Relaxed point defects in Be2SnSiP4 (I-4)

Each is one defect in a periodic cell, named by the atoms that it adds and removes. Nearby atoms may have rearranged, and its site needn't be the most stable one. Unless it was free, the lattice is the bulk crystal's, which may come from another functional.

Mn in place of one Sn atom (Be12MnP24Si6Sn5, charge +3, atomic moments summing to 2.4 μB), relaxed in r2SCAN:
48
Lattice="2.6311 -7.8934 -5.2704 2.6311 7.8934 -5.2704 7.8934 -2.6311 5.2704" pbc="T T T"
Be 5.271 -0.005 -10.511
Be 5.235 -2.615 -7.881
Si 7.873 0.016 -7.869
Be 5.302 2.603 -7.882
P 3.827 -3.786 -6.679
P 6.635 -1.394 -6.571
P 3.921 1.393 -6.563
Be 2.644 -2.612 -5.268
Mn 5.281 -0.004 -5.294
Be 7.878 2.589 -5.28
Sn 5.262 -5.254 -5.239
Be 7.899 -2.638 -5.233
Sn 10.546 -0.007 -5.228
Be 2.637 2.633 -5.239
Sn 5.258 5.262 -5.236
P 3.897 -1.337 -3.991
P 6.633 1.351 -3.967
P 3.793 -6.705 -3.877
P 6.755 -3.83 -3.868
P 12.012 -3.85 -3.877
P 3.757 3.854 -3.855
P 9.081 -1.457 -3.845
Si 5.289 -2.594 -2.664
Be 2.646 0.048 -2.654
Be 7.886 -0.032 -2.653
Si 5.229 2.611 -2.678
Be 7.908 -5.268 -2.632
Si 10.576 -2.647 -2.614
Si 10.522 2.613 -2.639
Be 7.865 5.238 -2.625
P 4.05 -4.073 -1.46
P 1.239 -1.148 -1.468
P 6.501 -6.409 -1.422
P 9.318 -4.12 -1.421
P 6.469 -1.147 -1.401
P 9.321 1.123 -1.431
P 4.038 1.152 -1.415
P 6.434 4.087 -1.44
Sn 7.874 -2.646 0.028
Be 5.244 0.005 0.038
Sn 7.895 2.628 -0.013
P 9.415 -6.458 1.412
P 6.387 -4.104 1.393
P 4.089 -1.192 1.417
P 9.361 -1.198 1.39
P 6.417 1.196 1.385
Si 7.88 -0.01 2.633
P 6.674 -1.503 3.834

Mn in place of one Sn atom (Be12MnP24Si6Sn5, charge +1, atomic moments summing to 2.4 μB), loosely relaxed in r2SCAN:
48
Lattice="2.6311 -7.8934 -5.2704 2.6311 7.8934 -5.2704 7.8934 -2.6311 5.2704" pbc="T T T"
Be 5.222 -2.622 -7.884
Si 7.885 0.014 -7.891
P 3.829 -3.805 -6.669
P 6.63 -1.389 -6.578
P 3.912 1.399 -6.567
Sn 5.26 -5.262 -5.253
Mn 5.282 0.004 -5.287
Sn 5.261 5.265 -5.263
Be 7.889 -2.639 -5.222
Sn 10.541 0.001 -5.245
Be 2.63 2.627 -5.223
P 3.901 -1.337 -3.977
P 6.639 1.36 -3.964
P 3.787 -6.703 -3.869
P 6.752 -3.846 -3.858
P 12.014 -3.841 -3.878
P 9.078 -1.441 -3.845
P 3.772 3.855 -3.85
Si 5.292 -2.6 -2.67
Be 2.644 0.034 -2.655
Si 5.223 2.604 -2.657
Be 2.687 -5.274 -2.621
Be 7.903 -5.276 -2.636
Si 10.56 -2.649 -2.616
Be 7.887 -0.043 -2.645
Be 7.876 5.259 -2.637
P 9.313 -9.37 -1.399
P 6.49 -6.427 -1.394
P 4.072 -4.067 -1.42
P 9.315 -4.102 -1.403
P 1.223 -1.168 -1.431
P 6.474 -1.162 -1.395
P 9.326 1.133 -1.426
P 4.041 1.153 -1.395
P 6.434 4.097 -1.432
Be 5.254 -5.286 -0.061
Be 10.535 -5.248 -0.048
Sn 7.875 -2.653 0.018
Be 5.258 -0.003 -0.008
Sn 7.887 2.626 0
P 9.417 -6.466 1.418
P 6.38 -4.093 1.409
P 4.092 -1.2 1.414
P 9.356 -1.21 1.404
P 6.411 1.196 1.396
Si 7.902 -5.276 2.61
Si 7.879 -0.01 2.626
Be 7.904 -2.633 5.244

Mn in place of one Sn atom (Be12MnP24Si6Sn5, charge -1, atomic moments summing to 3.7 μB), loosely relaxed in r2SCAN:
48
Lattice="2.6311 -7.8934 -5.2704 2.6311 7.8934 -5.2704 7.8934 -2.6311 5.2704" pbc="T T T"
Be 5.263 -2.614 -7.913
Si 7.878 0.003 -7.896
Be 5.271 2.608 -7.91
P 3.838 -3.779 -6.669
P 6.606 -1.38 -6.654
P 3.926 1.376 -6.653
Sn 5.276 -5.25 -5.28
Be 2.645 -2.612 -5.262
Be 7.841 -2.595 -5.259
Mn 5.271 0.001 -5.251
Sn 10.517 0.002 -5.266
Be 2.683 2.583 -5.254
Be 7.879 2.601 -5.261
Sn 5.266 5.243 -5.274
P 3.8 -6.692 -3.893
P 6.721 -3.813 -3.855
P 11.988 -3.835 -3.89
P 3.849 -1.39 -3.916
P 9.054 -1.44 -3.861
P 6.694 1.378 -3.902
P 3.801 3.818 -3.856
Be 2.656 -0.027 -2.651
Si 5.29 2.592 -2.653
Be 7.893 -5.258 -2.644
Si 5.225 -2.598 -2.639
Si 10.54 -2.632 -2.623
Be 7.886 -0.001 -2.648
Si 10.538 2.617 -2.628
P 9.314 -9.363 -1.404
P 6.472 -6.414 -1.4
P 4.063 -4.115 -1.396
P 9.318 -4.11 -1.4
P 1.214 -1.166 -1.396
P 6.475 -1.16 -1.391
P 9.342 1.128 -1.395
P 4.055 1.154 -1.398
P 6.439 4.124 -1.405
Sn 7.891 -2.64 0.006
Be 5.261 -0.008 -0.014
Sn 7.887 2.629 -0.019
P 9.374 -6.467 1.397
P 6.423 -4.083 1.409
P 4.092 -1.197 1.399
P 9.37 -1.208 1.412
P 6.423 1.194 1.393
Be 5.254 -2.633 2.624
Si 7.9 0.006 2.638
Be 7.895 -2.636 5.251

Mn in place of one Sn atom (Be12MnP24Si6Sn5, charge -3, atomic moments summing to 3.9 μB), loosely relaxed in r2SCAN:
48
Lattice="2.6311 -7.8934 -5.2704 2.6311 7.8934 -5.2704 7.8934 -2.6311 5.2704" pbc="T T T"
Be 5.301 -2.619 -7.903
Si 7.868 -0.038 -7.876
Be 5.238 2.608 -7.898
P 3.844 -3.772 -6.668
P 6.646 -1.431 -6.643
P 3.88 1.43 -6.64
Sn 5.274 -5.264 -5.262
Be 2.652 -2.61 -5.257
Be 7.872 -2.614 -5.308
Mn 5.261 -0.003 -5.272
Sn 10.511 0.001 -5.261
Be 2.658 2.609 -5.304
Be 7.867 2.598 -5.257
Sn 5.265 5.238 -5.269
P 3.782 -6.707 -3.866
P 6.745 -3.811 -3.863
P 12.008 -3.818 -3.86
P 9.032 -1.451 -3.874
P 3.841 -1.398 -3.895
P 6.688 1.382 -3.897
P 3.781 3.801 -3.867
Si 5.227 -2.61 -2.651
Be 2.663 -0.032 -2.657
Be 7.875 0.013 -2.665
Si 5.297 2.598 -2.664
Be 7.892 -5.258 -2.639
Si 10.547 -2.589 -2.605
Si 10.527 2.628 -2.623
Be 7.888 5.253 -2.647
P 6.459 -6.413 -1.403
P 4.065 -4.13 -1.402
P 9.333 -4.111 -1.401
P 6.471 -1.15 -1.403
P 1.209 -1.15 -1.398
P 4.065 1.146 -1.403
P 9.32 1.142 -1.399
P 6.457 4.113 -1.402
Sn 7.895 -2.635 0.002
Be 0.004 -0.007 -0.007
Be 5.262 -0.013 -0.021
Sn 7.9 2.645 -0.003
P 9.374 -6.448 1.397
P 6.415 -4.082 1.403
P 4.114 -1.193 1.396
P 9.384 -1.192 1.408
P 6.413 1.188 1.399
Si 7.904 0.006 2.643
P 6.691 -1.482 3.868

Mn in place of one Sn atom (Be12MnP24Si6Sn5, charge -2, atomic moments summing to 4.3 μB), loosely relaxed in r2SCAN:
48
Lattice="2.6311 -7.8934 -5.2704 2.6311 7.8934 -5.2704 7.8934 -2.6311 5.2704" pbc="T T T"
Be 5.301 -2.615 -7.901
Si 7.867 -0.043 -7.872
Be 5.238 2.606 -7.895
P 3.846 -3.783 -6.664
P 6.647 -1.429 -6.638
P 3.879 1.429 -6.636
Sn 5.271 -5.265 -5.265
Be 2.648 -2.613 -5.256
Be 7.867 -2.618 -5.305
Mn 5.262 -0.002 -5.27
Sn 10.504 -0.002 -5.254
Be 2.661 2.611 -5.303
Be 7.873 2.597 -5.259
Sn 5.267 5.238 -5.269
Be 2.632 7.885 -5.274
P 3.796 -6.705 -3.868
P 6.733 -3.822 -3.867
P 11.991 -3.824 -3.859
P 9.038 -1.453 -3.873
P 3.841 -1.401 -3.9
P 6.689 1.39 -3.899
P 3.792 3.81 -3.869
Si 5.224 -2.611 -2.656
Be 2.664 -0.031 -2.66
Be 7.874 0.014 -2.666
Si 5.302 2.603 -2.666
Be 7.894 -5.263 -2.641
Si 10.545 -2.588 -2.598
Si 10.527 2.628 -2.624
P 9.313 -9.363 -1.394
P 6.466 -6.427 -1.401
P 4.063 -4.118 -1.399
P 9.326 -4.107 -1.4
P 1.216 -1.162 -1.392
P 6.473 -1.165 -1.402
P 4.061 1.161 -1.403
P 9.321 1.15 -1.396
P 6.458 4.111 -1.398
Sn 7.901 -2.631 -0.002
Be 5.265 -0.009 -0.021
Sn 7.901 2.647 -0.013
P 9.363 -6.454 1.395
P 6.427 -4.074 1.395
P 4.101 -1.197 1.39
P 9.374 -1.194 1.403
P 6.433 1.194 1.392
Be 5.258 -2.637 2.623
Si 7.904 0.002 2.645

Mn in place of one Sn atom (Be12MnP24Si6Sn5, atomic moments summing to 3.1 μB), loosely relaxed in r2SCAN:
48
Lattice="2.6311 -7.8934 -5.2704 2.6311 7.8934 -5.2704 7.8934 -2.6311 5.2704" pbc="T T T"
Be 5.25 -2.617 -7.913
P 3.846 -3.783 -6.671
P 6.624 -1.374 -6.653
P 3.945 1.409 -6.662
Be 2.683 -2.568 -5.3
Be 7.849 -2.598 -5.257
Mn 5.245 -0.021 -5.286
Be 7.846 2.562 -5.299
Sn 5.258 5.244 -5.261
Sn 5.269 -5.241 -5.248
Be 2.67 2.577 -5.249
P 3.786 -6.69 -3.889
P 11.996 -3.837 -3.888
P 9.063 -1.427 -3.873
P 3.899 -1.331 -3.866
P 6.643 1.319 -3.907
P 3.779 3.821 -3.861
P 6.747 -3.817 -3.848
Be 2.654 -5.257 -2.657
Si 5.242 2.587 -2.654
Si 5.25 -7.889 -2.649
Be 7.908 -5.255 -2.63
Si 5.259 -2.613 -2.628
Si 10.556 -2.613 -2.64
Be 2.643 -0.009 -2.611
Be 7.88 -0.043 -2.637
Be 7.872 5.255 -2.641
P 9.313 -9.362 -1.405
P 6.474 -6.423 -1.407
P 4.06 -4.106 -1.4
P 9.336 -4.08 -1.402
P 1.2 -1.176 -1.395
P 6.477 -1.176 -1.373
P 9.339 1.115 -1.42
P 4.047 1.157 -1.373
P 6.423 4.103 -1.423
Sn 7.906 -7.876 0.012
Sn 7.885 -2.659 0.036
Be 5.271 -0.005 -0.001
Sn 7.893 2.627 -0.022
P 9.412 -6.426 1.388
P 6.377 -4.107 1.41
P 4.1 -1.203 1.395
P 9.377 -1.222 1.42
P 6.424 1.204 1.4
Si 7.899 -5.277 2.623
Si 7.899 -0.001 2.631
Be 7.89 -2.635 5.249

Mn in place of one Sn atom (Be12MnP24Si6Sn5, charge +1, atomic moments summing to 2.8 μB), relaxed in HSE06:
48
Lattice="2.6311 -7.8934 -5.2704 2.6311 7.8934 -5.2704 7.8934 -2.6311 5.2704" pbc="T T T"
Be 5.237 -2.621 -7.894
Si 7.898 0.003 -7.895
P 3.842 -3.797 -6.668
P 6.675 -1.449 -6.628
P 3.865 1.46 -6.621
Sn 5.263 -5.263 -5.257
Mn 5.277 0.003 -5.293
Sn 5.263 5.256 -5.267
Be 7.886 -2.63 -5.221
Be 2.63 2.616 -5.218
P 3.791 -6.705 -3.869
P 6.746 -3.843 -3.86
P 12.011 -3.829 -3.87
P 3.839 -1.393 -3.921
P 9.065 -1.429 -3.862
P 6.698 1.403 -3.909
P 3.776 3.847 -3.858
Si 5.279 -2.615 -2.651
Be 2.649 0.028 -2.654
Be 2.67 -5.275 -2.635
Be 7.902 -5.272 -2.641
Si 10.539 -2.632 -2.617
Be 7.881 -0.036 -2.647
Si 5.232 2.611 -2.646
Be 7.879 5.257 -2.645
P 6.488 -6.419 -1.396
P 4.059 -4.093 -1.413
P 9.312 -4.105 -1.401
P 1.228 -1.161 -1.415
P 6.471 -1.158 -1.394
P 9.322 1.124 -1.417
P 4.044 1.151 -1.392
P 6.44 4.111 -1.423
Be 5.248 -5.285 -0.052
Be 10.541 -5.25 -0.052
Sn 7.909 -7.895 0.002
Sn 7.877 -2.649 0.007
Be 5.261 -0.003 -0.01
Sn 7.891 2.634 0.006
P 9.405 -6.461 1.406
P 6.394 -4.094 1.411
P 4.102 -1.206 1.398
P 9.353 -1.211 1.409
P 6.414 1.195 1.393
Si 7.907 -5.275 2.632
Si 7.883 -0.003 2.638
P 6.683 -1.488 3.868
Be 7.902 -2.632 5.251

Mn in place of one Sn atom (Be12MnP24Si6Sn5, atomic moments summing to 3.3 μB), relaxed in HSE06:
48
Lattice="2.6311 -7.8934 -5.2704 2.6311 7.8934 -5.2704 7.8934 -2.6311 5.2704" pbc="T T T"
Be 5.252 -2.624 -7.93
P 3.849 -3.776 -6.674
P 6.645 -1.418 -6.695
P 3.914 1.443 -6.693
Sn 5.268 -5.239 -5.251
Be 2.681 -2.57 -5.3
Be 7.848 -2.594 -5.256
Mn 5.247 -0.023 -5.288
Be 7.848 2.564 -5.297
Sn 5.261 5.245 -5.265
Be 2.665 2.574 -5.245
P 3.789 -6.693 -3.891
P 11.989 -3.838 -3.892
P 9.057 -1.424 -3.882
P 6.68 1.35 -3.862
P 3.785 3.813 -3.868
P 6.746 -3.815 -3.848
P 3.865 -1.352 -3.836
Si 5.26 -7.895 -2.653
Be 2.651 -5.256 -2.667
Be 7.907 -5.255 -2.635
Si 5.258 -2.618 -2.62
Si 10.545 -2.611 -2.644
Be 2.637 -0.013 -2.601
Be 7.885 -0.045 -2.632
Si 5.246 2.598 -2.636
Si 10.529 2.617 -2.64
Be 7.877 5.259 -2.644
P 9.311 -9.363 -1.402
P 6.475 -6.42 -1.407
P 4.056 -4.117 -1.398
P 9.333 -4.084 -1.402
P 1.195 -1.173 -1.386
P 6.482 -1.176 -1.371
P 9.338 1.11 -1.414
P 4.046 1.156 -1.368
P 6.43 4.118 -1.415
Sn 7.906 -7.874 0.007
Sn 7.888 -2.656 0.034
Be 5.275 -0.006 -0.005
Sn 7.892 2.626 -0.027
P 9.409 -6.424 1.385
P 6.38 -4.105 1.41
P 4.109 -1.203 1.386
P 9.377 -1.224 1.426
P 6.425 1.202 1.398
Si 7.899 0.001 2.635
Be 7.885 -2.635 5.253

Mn in place of one Sn atom (Be12MnP24Si6Sn5, charge -1, atomic moments summing to 3.8 μB), relaxed in HSE06:
48
Lattice="2.6311 -7.8934 -5.2704 2.6311 7.8934 -5.2704 7.8934 -2.6311 5.2704" pbc="T T T"
Be 5.266 -2.624 -7.925
Si 7.884 -0.007 -7.907
P 3.843 -3.777 -6.669
P 6.624 -1.418 -6.685
P 3.903 1.411 -6.686
Sn 5.273 -5.258 -5.28
Be 2.648 -2.612 -5.265
Be 7.833 -2.595 -5.251
Sn 10.511 0 -5.258
Be 2.687 2.581 -5.251
Be 7.879 2.602 -5.254
Sn 5.267 5.242 -5.273
Mn 5.269 0.007 -5.231
P 3.793 -6.695 -3.888
P 6.719 -3.823 -3.854
P 11.99 -3.833 -3.883
P 3.824 -1.412 -3.894
P 9.031 -1.432 -3.863
P 6.721 1.4 -3.876
P 3.803 3.814 -3.861
Si 5.3 2.601 -2.655
Be 2.637 -5.275 -2.648
Be 7.894 -5.261 -2.64
Si 5.216 -2.609 -2.642
Si 10.528 -2.622 -2.634
Be 2.659 -0.036 -2.643
Be 7.885 0.01 -2.637
Be 7.886 5.26 -2.643
P 9.312 -9.363 -1.401
P 6.467 -6.418 -1.399
P 4.065 -4.127 -1.39
P 9.318 -4.106 -1.398
P 1.21 -1.163 -1.388
P 6.471 -1.163 -1.396
P 9.353 1.122 -1.39
P 4.064 1.156 -1.402
P 6.428 4.14 -1.399
Sn 7.893 -2.634 0.01
Be 5.269 -0.005 -0.018
Sn 7.89 2.636 -0.025
P 9.377 -6.461 1.387
P 6.42 -4.078 1.406
P 4.107 -1.199 1.389
P 9.382 -1.212 1.414
P 6.425 1.196 1.393
Si 7.908 -5.273 2.639
Si 7.906 0.003 2.638
Be 7.889 -2.637 5.254

Mn in place of one Sn atom (Be12MnP24Si6Sn5, charge -2, atomic moments summing to 4.4 μB), relaxed in HSE06:
48
Lattice="2.6311 -7.8934 -5.2704 2.6311 7.8934 -5.2704 7.8934 -2.6311 5.2704" pbc="T T T"
Be 5.306 -2.62 -7.909
Si 7.868 -0.052 -7.88
Be 5.233 2.609 -7.898
P 3.85 -3.78 -6.664
P 6.652 -1.447 -6.652
P 3.867 1.443 -6.652
Sn 5.268 -5.272 -5.262
Be 2.647 -2.608 -5.264
Be 7.86 -2.614 -5.305
Mn 5.263 0 -5.271
Be 2.668 2.608 -5.305
Be 7.875 2.595 -5.256
Sn 5.267 5.239 -5.264
Sn 10.5 -0.004 -5.245
P 3.789 -6.708 -3.866
P 6.73 -3.824 -3.865
P 11.993 -3.826 -3.858
P 9.019 -1.451 -3.872
P 3.82 -1.408 -3.891
P 6.714 1.394 -3.886
P 3.794 3.805 -3.87
Si 5.213 -2.615 -2.658
Be 7.878 0.021 -2.653
Si 5.314 2.605 -2.669
Be 7.891 -5.262 -2.638
Si 10.542 -2.58 -2.612
Be 2.664 -0.036 -2.65
Si 10.531 2.625 -2.63
Be 7.886 5.256 -2.642
P 9.313 -9.36 -1.395
P 6.462 -6.431 -1.404
P 4.064 -4.128 -1.394
P 9.324 -4.097 -1.404
P 1.21 -1.16 -1.386
P 6.471 -1.168 -1.407
P 9.331 1.15 -1.384
P 4.069 1.163 -1.404
P 6.449 4.119 -1.389
Sn 7.899 -2.629 0.009
Be 5.273 -0.007 -0.024
Sn 7.901 2.651 -0.018
Be 10.519 5.253 -0.003
P 9.373 -6.453 1.384
P 6.42 -4.074 1.399
P 4.114 -1.194 1.385
P 9.387 -1.198 1.405
P 6.431 1.2 1.392
Si 7.909 0.004 2.639

Mn in place of one Sn atom (Be12MnP24Si6Sn5, charge +3, atomic moments summing to 2.8 μB), loosely relaxed in HSE06:
48
Lattice="2.6311 -7.8934 -5.2704 2.6311 7.8934 -5.2704 7.8934 -2.6311 5.2704" pbc="T T T"
Be 5.268 0 -10.5
Be 5.251 -2.615 -7.892
Si 7.88 -0.001 -7.884
Be 5.294 2.6 -7.89
P 3.841 -3.781 -6.688
P 6.678 -1.454 -6.619
P 3.858 1.454 -6.619
Be 2.646 -2.623 -5.258
Mn 5.28 0.004 -5.299
Be 7.88 2.594 -5.271
Sn 5.272 -5.256 -5.239
Be 7.9 -2.627 -5.23
Sn 10.535 0 -5.242
Be 2.632 2.628 -5.236
Sn 5.257 5.257 -5.237
P 3.794 -6.7 -3.878
P 6.76 -3.832 -3.875
P 12.019 -3.844 -3.869
P 3.837 -1.39 -3.927
P 9.062 -1.441 -3.858
P 6.698 1.402 -3.901
P 3.76 3.842 -3.862
Si 5.282 -2.612 -2.658
Be 2.644 0.037 -2.663
Be 7.892 -0.019 -2.652
Si 5.241 2.624 -2.657
Be 7.9 -5.269 -2.638
Si 10.552 -2.639 -2.623
Si 10.525 2.607 -2.65
Be 7.871 5.242 -2.633
P 1.235 -1.151 -1.466
P 6.488 -6.407 -1.427
P 4.051 -4.096 -1.449
P 9.309 -4.127 -1.421
P 6.474 -1.141 -1.416
P 4.041 1.139 -1.426
P 9.32 1.125 -1.418
P 6.442 4.109 -1.421
Sn 7.875 -2.647 0.034
Be 5.249 0.003 0.046
Sn 7.893 2.637 0.005
P 9.414 -6.473 1.409
P 6.385 -4.096 1.401
P 4.1 -1.203 1.407
P 9.365 -1.198 1.39
P 6.411 1.203 1.384
Si 7.883 0.002 2.627
P 6.683 -1.503 3.833

Mn in place of one Sn atom (Be12MnP24Si6Sn5, charge -3, atomic moments summing to 4.1 μB), relaxed in HSE06:
48
Lattice="2.6311 -7.8934 -5.2704 2.6311 7.8934 -5.2704 7.8934 -2.6311 5.2704" pbc="T T T"
Be 5.309 -2.624 -7.906
Si 7.866 -0.045 -7.883
Be 5.234 2.61 -7.897
P 3.849 -3.77 -6.665
P 6.649 -1.445 -6.652
P 3.87 1.437 -6.654
Sn 5.272 -5.269 -5.262
Be 2.657 -2.602 -5.261
Be 7.867 -2.607 -5.309
Mn 5.263 -0.002 -5.276
Sn 10.509 0.001 -5.257
Be 2.666 2.604 -5.308
Be 7.862 2.591 -5.252
Sn 5.265 5.239 -5.262
P 3.776 -6.707 -3.865
P 6.744 -3.814 -3.867
P 12.012 -3.821 -3.858
P 3.83 -1.4 -3.889
P 9.018 -1.444 -3.877
P 6.705 1.381 -3.885
P 3.78 3.797 -3.871
Si 5.219 -2.618 -2.654
Be 2.662 -0.039 -2.652
Be 7.879 0.022 -2.653
Si 5.306 2.602 -2.666
Be 7.889 -5.256 -2.635
Si 10.541 -2.586 -2.617
Be 7.886 5.254 -2.641
P 9.324 -9.372 -1.403
P 6.455 -6.417 -1.404
P 4.064 -4.136 -1.392
P 9.329 -4.105 -1.399
P 6.467 -1.153 -1.408
P 1.207 -1.148 -1.391
P 4.07 1.145 -1.407
P 9.33 1.142 -1.387
P 6.448 4.121 -1.392
Sn 7.89 -2.634 0.013
Be 5.267 -0.012 -0.022
Sn 7.9 2.649 -0.003
Be 10.524 5.255 -0.006
P 9.389 -6.448 1.384
P 6.402 -4.085 1.405
P 4.123 -1.191 1.392
P 9.393 -1.198 1.405
P 6.41 1.196 1.397
Si 7.902 -5.268 2.639
Si 7.909 0.01 2.635
